Relaxed surfaces of CoCr2Se4 (C2/m)

Miller indices refer to the conventional cell with roughly a = 12.6 Å, b = 3.7 Å, c = 6.4 Å, beta = 118.9°. A slab's termination, or an adsorbate's site, needn't be the most stable one. Unless it was free, the lattice is the bulk crystal's, which may come from another functional.

A (20-1) slab (4 Co, 8 Cr and 16 Se atoms), relaxed in RPBE:
28
Lattice="3.6865 0 0 0 13.1166 0 0 0 23.0019" pbc="T T F"
Se 1.843 6.025 7.079
Se 0 12.583 7.079
Se 1.843 2.66 7.522
Se 0 9.218 7.522
Cr 0 4.39 7.68
Cr 1.843 10.949 7.68
Co 1.843 0.395 8.722
Co 0 6.953 8.722
Cr 1.843 3.083 10.023
Se 0 4.819 10.029
Cr 0 9.641 10.023
Se 1.843 11.378 10.029
Se 0 1.326 10.373
Se 1.843 7.884 10.373
Se 1.843 3.113 12.629
Se 0 9.672 12.629
Cr 0 1.356 12.979
Se 0 6.178 12.973
Cr 1.843 7.914 12.979
Se 1.843 12.736 12.973
Co 0 4.044 14.28
Co 1.843 10.603 14.28
Cr 1.843 0.049 15.322
Cr 0 6.607 15.322
Se 0 1.779 15.48
Se 1.843 8.337 15.48
Se 1.843 4.973 15.923
Se 0 11.531 15.923

A (20-1) slab with H added as an adsorbate (8 Co, 16 Cr, 1 H and 32 Se atoms, net moment 0.2 μB), relaxed in RPBE with the first 28 atoms held:
57
Lattice="7.373 0 0 0 13.1166 0 0 0 23.0019" pbc="T T F"
Se 1.843 6.025 5.829
Se 5.53 6.025 5.829
Se 0 12.583 5.829
Se 3.686 12.583 5.829
Se 1.843 2.66 6.272
Se 5.53 2.66 6.272
Se 0 9.218 6.272
Se 3.686 9.218 6.272
Cr 0 4.39 6.43
Cr 3.686 4.39 6.43
Cr 1.843 10.949 6.43
Cr 5.53 10.949 6.43
Co 1.843 0.395 7.472
Co 5.53 0.395 7.472
Co 0 6.953 7.472
Co 3.686 6.953 7.472
Cr 1.843 3.083 8.773
Cr 5.53 3.083 8.773
Se 0 4.819 8.779
Se 3.686 4.819 8.779
Cr 0 9.641 8.773
Cr 3.686 9.641 8.773
Se 1.843 11.378 8.779
Se 5.53 11.378 8.779
Se 0 1.326 9.123
Se 3.686 1.326 9.123
Se 1.843 7.884 9.123
Se 5.53 7.884 9.123
Se 3.686 9.638 11.346
Se 1.84 3.119 11.378
Se 5.533 3.119 11.378
Se 0 9.691 11.392
Cr 0 1.355 11.725
Cr 3.686 1.378 11.729
Se 0 6.178 11.722
Se 3.686 6.186 11.713
Cr 1.825 7.915 11.731
Cr 5.547 7.915 11.731
Se 1.868 12.733 11.756
Se 5.505 12.733 11.756
Co 0 4.068 13.033
Co 3.686 4.089 13.017
Co 2.111 10.574 13.033
Co 5.262 10.574 13.033
Cr 1.891 0.151 14.106
Cr 5.482 0.151 14.106
Cr 0 6.623 14.076
Cr 3.686 6.589 14.068
Se 0 1.815 14.243
Se 3.686 1.859 14.238
Se 1.88 8.331 14.24
Se 5.493 8.331 14.24
Se 0 11.472 14.477
Se 1.835 4.976 14.671
Se 5.538 4.976 14.671
Se 3.686 11.591 14.787
H 0 11.123 15.925

A (20-1) slab with H added as an adsorbate (8 Co, 16 Cr, 1 H and 32 Se atoms, net moment 0.5 μB), relaxed in RPBE with the first 28 atoms held:
57
Lattice="7.373 0 0 0 13.1166 0 0 0 23.0019" pbc="T T F"
Se 1.843 6.025 5.829
Se 5.53 6.025 5.829
Se 0 12.583 5.829
Se 3.686 12.583 5.829
Se 1.843 2.66 6.272
Se 5.53 2.66 6.272
Se 0 9.218 6.272
Se 3.686 9.218 6.272
Cr 0 4.39 6.43
Cr 3.686 4.39 6.43
Cr 1.843 10.949 6.43
Cr 5.53 10.949 6.43
Co 1.843 0.395 7.472
Co 5.53 0.395 7.472
Co 0 6.953 7.472
Co 3.686 6.953 7.472
Cr 1.843 3.083 8.773
Cr 5.53 3.083 8.773
Se 0 4.819 8.779
Se 3.686 4.819 8.779
Cr 0 9.641 8.773
Cr 3.686 9.641 8.773
Se 1.843 11.378 8.779
Se 5.53 11.378 8.779
Se 0 1.326 9.123
Se 3.686 1.326 9.123
Se 1.843 7.884 9.123
Se 5.53 7.884 9.123
Se 1.847 3.123 11.376
Se 5.526 3.124 11.378
Se 3.685 9.641 11.38
Se -0.001 9.669 11.391
Cr 0.001 1.362 11.725
Cr 3.686 1.372 11.716
Se 3.685 6.173 11.709
Se 7.37 6.167 11.702
Se 1.849 12.74 11.717
Se 5.523 12.742 11.717
Cr 1.814 7.889 11.769
Cr 5.555 7.889 11.768
Co 3.688 4.031 12.944
Co 1.902 10.599 13.027
Co 5.471 10.599 13.026
Co 7.351 4.158 13.154
Cr 3.682 6.597 14.05
Cr 1.83 0.081 14.058
Cr 5.538 0.08 14.059
Se 3.685 1.807 14.212
Se 7.37 1.827 14.221
Cr 7.37 6.644 14.171
Se 1.866 8.355 14.241
Se 5.501 8.353 14.239
Se 1.848 4.964 14.674
Se 5.512 4.967 14.684
Se 3.684 11.58 14.682
Se 7.371 11.555 14.656
H 7.37 6.802 15.788

A (20-1) slab (8 Co, 16 Cr and 32 Se atoms), relaxed in RPBE with the first 28 atoms held:
56
Lattice="7.373 0 0 0 13.1166 0 0 0 23.0019" pbc="T T F"
Se 1.843 6.025 5.829
Se 5.53 6.025 5.829
Se 0 12.583 5.829
Se 3.686 12.583 5.829
Se 1.843 2.66 6.272
Se 5.53 2.66 6.272
Se 0 9.218 6.272
Se 3.686 9.218 6.272
Cr 0 4.39 6.43
Cr 3.686 4.39 6.43
Cr 1.843 10.949 6.43
Cr 5.53 10.949 6.43
Co 1.843 0.395 7.472
Co 5.53 0.395 7.472
Co 0 6.953 7.472
Co 3.686 6.953 7.472
Cr 1.843 3.083 8.773
Cr 5.53 3.083 8.773
Se 0 4.819 8.779
Se 3.686 4.819 8.779
Cr 0 9.641 8.773
Cr 3.686 9.641 8.773
Se 1.843 11.378 8.779
Se 5.53 11.378 8.779
Se 0 1.326 9.123
Se 3.686 1.326 9.123
Se 1.843 7.884 9.123
Se 5.53 7.884 9.123
Se 1.843 3.113 11.38
Se 5.53 3.113 11.38
Se 0 9.67 11.38
Se 3.686 9.67 11.381
Cr 0 1.358 11.727
Cr 3.686 1.358 11.73
Se 0 6.178 11.725
Se 3.686 6.176 11.724
Cr 1.845 7.915 11.728
Cr 5.528 7.915 11.728
Se 1.844 12.736 11.726
Se 5.529 12.736 11.726
Co 0 4.047 13.035
Co 3.686 4.044 13.034
Co 1.825 10.605 13.036
Co 5.548 10.605 13.036
Cr 1.844 0.052 14.075
Cr 5.529 0.052 14.075
Cr 0 6.61 14.072
Cr 3.686 6.611 14.071
Se 0 1.78 14.231
Se 3.686 1.784 14.233
Se 1.842 8.339 14.232
Se 5.531 8.339 14.232
Se 1.844 4.974 14.675
Se 5.529 4.974 14.675
Se 0 11.533 14.68
Se 3.686 11.53 14.672

A (20-1) slab (4 Co, 8 Cr and 16 Se atoms), relaxed in r2SCAN+rVV10:
28
Lattice="3.628 0 0 0 13.1559 0 0 0 22.9778" pbc="T T F"
Se 1.814 6.149 7.101
Se 0 12.727 7.101
Se 1.814 2.76 7.571
Cr 0 4.481 7.645
Se 0 9.338 7.571
Cr 1.814 11.059 7.645
Co 1.814 0.481 8.724
Co 0 7.059 8.724
Se 0 4.884 10.011
Se 1.814 11.462 10.011
Cr 1.814 3.16 10.073
Cr 0 9.738 10.073
Se 0 1.384 10.364
Se 1.814 7.962 10.364
Se 1.814 3.198 12.614
Se 0 9.776 12.614
Cr 0 1.422 12.905
Cr 1.814 8 12.905
Se 0 6.276 12.967
Se 1.814 12.854 12.967
Co 0 4.101 14.254
Co 1.814 10.679 14.254
Cr 1.814 0.101 15.333
Cr 0 6.679 15.333
Se 0 1.822 15.406
Se 1.814 8.4 15.406
Se 1.814 5.012 15.877
Se 0 11.59 15.877

A (111) slab (8 Co, 16 Cr and 32 Se atoms), relaxed in r2SCAN+rVV10:
56
Lattice="6.7642 0 0 -3.0545 13.969 0 0 0 25.3244" pbc="T T F"
Se 0.195 5.458 7.791
Se -0.373 1.858 8.183
Se 2.382 12.433 8.163
Se 1.558 8.833 8.265
Cr 4.348 0.586 8.632
Se 3.02 2.729 8.59
Cr 5.185 3.952 8.684
Cr -0.536 7.704 8.659
Se -1.772 9.82 8.712
Se 3.995 6.353 8.83
Cr 0.418 11.008 8.776
Se -0.809 13.205 8.807
Co 2.101 4.858 8.914
Co 3.707 13.823 9.688
Co 1.927 7.265 10.08
Se 4.496 0.607 11.054
Cr 3.309 2.842 11.139
Se 5.529 4.061 11.074
Se -0.357 7.594 11.075
Cr -1.503 9.91 11.207
Se 0.703 11.085 11.163
Se 2.058 5.073 11.424
Cr 4.293 6.219 11.355
Cr -0.637 13.177 11.391
Se 1.214 1.47 11.531
Se 3.943 12.003 11.452
Se 3.193 8.533 11.664
Co 5.804 2.107 12.61
Co 0.868 9.164 12.719
Se 3.48 2.737 13.663
Se -1.306 9.801 13.797
Se 4.615 6.198 13.904
Cr -2.508 12.063 13.937
Se -0.325 13.236 13.876
Cr 2.38 5.052 13.973
Cr 1.412 1.361 14.121
Se 5.97 0.185 14.166
Cr 3.363 8.428 14.188
Se 0.266 3.677 14.253
Se 1.144 7.209 14.254
Se 2.177 10.663 14.275
Co 4.745 4.006 15.247
Co -0.088 11.417 15.64
Co 4.578 6.409 16.415
Se 2.678 4.919 16.498
Se -2.336 12.034 16.521
Cr 6.255 0.262 16.553
Se 1.681 1.451 16.616
Cr 1.488 7.317 16.645
Cr 0.445 3.566 16.669
Se 3.654 8.539 16.736
Cr 2.326 10.683 16.696
Se 5.115 2.438 17.062
Se 0.283 9.412 17.145
Se 1.238 12.805 17.166
Se -0.283 5.811 17.542

A (311) slab (10 Co, 20 Cr and 40 Se atoms), relaxed in r2SCAN+rVV10:
70
Lattice="8.49 0 0 -0.145 14.4524 0 0 0 23.5856" pbc="T T F"
Se 0.168 5.372 7.138
Se 0.096 12.598 7.138
Se 0.116 1.721 7.253
Se 0.043 8.947 7.253
Se 3.63 1.794 7.6
Cr 1.827 3.619 7.616
Se 3.557 9.02 7.6
Cr 1.755 10.845 7.616
Cr 1.859 7.081 7.736
Cr 1.787 14.307 7.736
Se 3.59 5.312 7.769
Se 3.517 12.538 7.769
Co 6.075 1.82 7.87
Co 6.002 9.046 7.87
Se 6.265 7.145 9.282
Se 6.193 14.371 9.282
Se 6.408 3.604 9.41
Se 6.336 10.831 9.41
Co 3.827 3.564 9.556
Cr 8.109 5.48 9.571
Co 3.754 10.79 9.556
Cr 8.036 12.706 9.571
Cr 8.096 1.667 9.775
Cr 8.023 8.893 9.775
Se 1.282 3.562 9.99
Se 1.209 10.788 9.99
Se 1.346 7.216 10.095
Se 1.273 14.442 10.095
Se 4.037 1.787 11.368
Se 3.964 9.014 11.368
Se 4.051 5.37 11.511
Se 3.978 12.596 11.511
Cr 5.812 0.062 11.707
Cr 5.739 7.288 11.707
Co 1.513 5.394 11.793
Co 1.441 12.621 11.793
Cr 5.777 3.501 11.879
Cr 5.705 10.727 11.879
Se 7.466 5.419 12.075
Se 7.394 12.645 12.075
Se 7.553 1.775 12.217
Se 7.48 9.001 12.217
Se 1.681 3.573 13.491
Se 1.609 10.799 13.491
Se 1.818 0 13.596
Se 1.745 7.227 13.596
Cr 3.494 1.895 13.81
Cr 3.421 9.122 13.81
Co 7.763 -0.001 14.03
Cr 3.408 5.309 14.015
Co 7.69 7.225 14.03
Cr 3.336 12.535 14.015
Se 5.109 7.184 14.176
Se 5.036 14.411 14.176
Se 5.252 3.644 14.304
Se 5.179 10.87 14.304
Co 5.514 1.743 15.716
Co 5.442 8.969 15.716
Cr 1.168 3.708 15.85
Se 7.927 5.477 15.816
Cr 1.095 10.934 15.85
Se 7.855 12.703 15.816
Se 7.959 1.769 15.986
Cr 1.2 7.17 15.97
Se 7.887 8.995 15.986
Cr 1.127 14.396 15.97
Se 2.984 1.842 16.332
Se 2.911 9.068 16.332
Se 2.858 5.417 16.447
Se 2.786 12.643 16.447

A (51-1) slab (10 Co, 20 Cr and 40 Se atoms), relaxed in r2SCAN+rVV10:
70
Lattice="11.1682 0 0 -1.85 11.0483 0 0 0 24.8746" pbc="T T F"
Se 8.714 9.018 7.407
Cr -0.637 7.525 7.501
Se 1.957 0.566 7.597
Se 4.21 3.455 7.709
Se 6.668 5.808 7.925
Se 7.872 2.383 7.953
Se 9.825 5.721 8.841
Se 1.045 8.512 8.769
Se 4.963 0.188 9.047
Cr 5.769 2.387 9.021
Cr 3.011 1.922 9.236
Cr -0.934 10.077 9.177
Cr 7.82 7.579 9.293
Co 7.906 0.56 9.437
Cr 7.808 4.32 9.516
Co 5.174 4.848 9.507
Co 0.924 6.184 9.543
Se 5.849 9.103 9.457
Se 1.213 3.602 9.601
Se 3.423 6.387 9.636
Se 10.266 0.637 9.709
Se 9.246 8.645 11.017
Se 2.132 0.371 11.057
Se 4.572 3.106 11.085
Se 6.748 5.996 11.122
Co 9.564 6.217 11.288
Cr 4.808 7.727 11.291
Cr 7.235 10.088 11.319
Co 4.614 0.574 11.369
Cr 0.262 2.101 11.359
Cr 2.649 4.691 11.368
Se 9.407 3.599 11.634
Se 7.159 0.772 11.756
Se 2.908 9.207 11.751
Se 0.776 6.345 11.894
Se 10.255 0.504 12.972
Se 3.873 6.077 13.11
Se 6.273 8.691 13.116
Se 1.624 3.25 13.232
Cr 8.382 2.158 13.498
Cr -0.399 4.748 13.507
Co 6.418 6.275 13.498
Cr 1.946 7.809 13.547
Co 1.467 0.633 13.578
Cr 4.373 10.17 13.576
Se 4.283 0.853 13.744
Se 6.459 3.743 13.78
Se 8.899 6.478 13.809
Se -0.065 9.252 13.849
Se 7.608 0.462 15.23
Se 0.765 6.212 15.157
Co 10.107 0.665 15.323
Cr 3.223 2.529 15.349
Se 9.818 3.247 15.265
Co 5.858 2.001 15.358
Co 3.125 6.289 15.429
Se 3.332 8.794 15.409
Cr 8.021 4.927 15.631
Cr 1.361 10.319 15.572
Cr -1.053 7.82 15.69
Cr 5.262 4.464 15.842
Se 6.067 6.662 15.82
Se 1.207 1.128 16.026
Se 8.137 9.386 16.097
Se 4.364 1.042 16.94
Se 3.159 4.465 16.913
Se 6.82 3.395 17.156
Se 9.074 6.282 17.27
Cr -1.349 10.373 17.365
Se 0.468 8.879 17.459

A (40-1) slab (8 Co, 16 Cr and 32 Se atoms), relaxed in r2SCAN+rVV10:
56
Lattice="7.256 0 0 -1.814 11.0543 0 0 0 27.2907" pbc="T T F"
Se 1.814 8.297 7.216
Se 5.442 8.288 7.25
Co 5.442 5.94 7.528
Cr 0.05 9.745 8.154
Cr 3.578 9.744 8.155
Se -0.001 0.371 8.495
Se 3.628 0.42 8.549
Se 0.017 5.641 8.949
Se 3.611 5.641 8.948
Cr 1.813 7.363 9.531
Cr 5.443 7.353 9.698
Co 1.786 0.343 10.381
Co 5.471 0.332 10.382
Se 1.809 2.875 10.445
Se 5.446 2.864 10.441
Se 0.021 8.881 10.404
Se 3.607 8.878 10.404
Cr -0.017 4.407 11.195
Cr 3.645 4.404 11.191
Se 1.815 6.127 11.778
Se 5.441 6.131 11.864
Se -0.002 0.323 12.23
Se 3.631 0.329 12.227
Cr 1.816 2.031 12.815
Cr 5.44 2.041 12.815
Se 0.008 3.583 13.55
Se 3.619 3.585 13.548
Co 0.052 6.097 13.645
Co 3.576 6.1 13.646
Se 0.009 8.612 13.742
Se 3.62 8.613 13.741
Cr 1.812 10.166 14.476
Cr 5.443 10.156 14.475
Se 1.811 0.814 15.063
Se 5.444 0.819 15.061
Se 5.443 6.065 15.427
Se 1.813 6.069 15.513
Cr -0.017 7.793 16.1
Cr 3.645 7.789 16.096
Se 1.819 9.321 16.845
Se 5.438 9.332 16.85
Co -0.029 0.81 16.908
Co 3.656 0.799 16.909
Se 0.02 3.319 16.886
Se 3.607 3.315 16.886
Cr 5.441 4.843 17.593
Cr 1.815 4.833 17.76
Se 0.017 6.556 18.342
Se 3.611 6.555 18.342
Se 1.814 0.722 18.742
Se 5.443 0.771 18.795
Cr 0.05 2.453 19.135
Cr 3.578 2.451 19.136
Co 5.442 6.256 19.763
Se 5.442 3.909 20.04
Se 1.814 3.9 20.075

A (111) slab (8 Co, 16 Cr and 32 Se atoms), relaxed in r2SCAN+rVV10 with the first 28 atoms held:
56
Lattice="6.7642 0 0 -3.0545 13.969 0 0 0 24.2327" pbc="T T F"
Se 3.548 2.789 9.901
Se -1.361 9.773 9.901
Se 4.598 6.223 9.99
Se -0.312 13.207 9.99
Cr 2.381 5.071 10.102
Cr -2.528 12.056 10.102
Cr 1.464 1.357 10.278
Cr 3.319 8.342 10.278
Se 6.012 0.206 10.39
Se 1.103 7.19 10.39
Se 0.297 3.64 10.479
Se 2.152 10.624 10.479
Co 4.818 4.286 11.57
Co -0.091 11.27 11.57
Se 2.575 4.932 12.662
Se -2.334 11.916 12.662
Se 1.77 1.381 12.751
Se 3.625 8.366 12.751
Cr 6.318 0.23 12.863
Cr 1.408 7.214 12.863
Cr 0.491 3.5 13.039
Cr 2.346 10.485 13.039
Se 5.039 2.349 13.151
Se -0.676 5.783 13.24
Se 0.13 9.333 13.151
Se 1.179 12.767 13.24
Co 3.845 6.429 14.332
Co -1.064 13.413 14.332
Se 4.386 0.698 7.039
Se -0.524 7.682 7.039
Se 5.472 4.035 7.128
Se 0.563 11.019 7.128
Cr 3.345 2.899 7.513
Cr -1.565 9.884 7.513
Se 2.095 5.033 7.595
Cr 4.32 6.165 7.619
Se 3.95 12.018 7.595
Cr -0.59 13.149 7.619
Se 1.252 1.438 7.738
Se 3.107 8.422 7.738
Co 5.73 2.012 8.593
Co 0.821 8.997 8.593
Co 1.668 1.657 15.205
Co 3.523 8.641 15.205
Se 6.572 0.18 15.474
Cr 5.405 2.501 15.534
Se 1.663 7.165 15.474
Cr 0.496 9.486 15.534
Se 0.804 3.75 15.654
Cr -0.508 5.829 15.65
Se 2.659 10.734 15.654
Cr 1.347 12.814 15.65
Se 4.2 4.625 16.044
Se -0.71 11.61 16.044
Se 3.558 1.049 16.351
Se -1.351 8.034 16.351
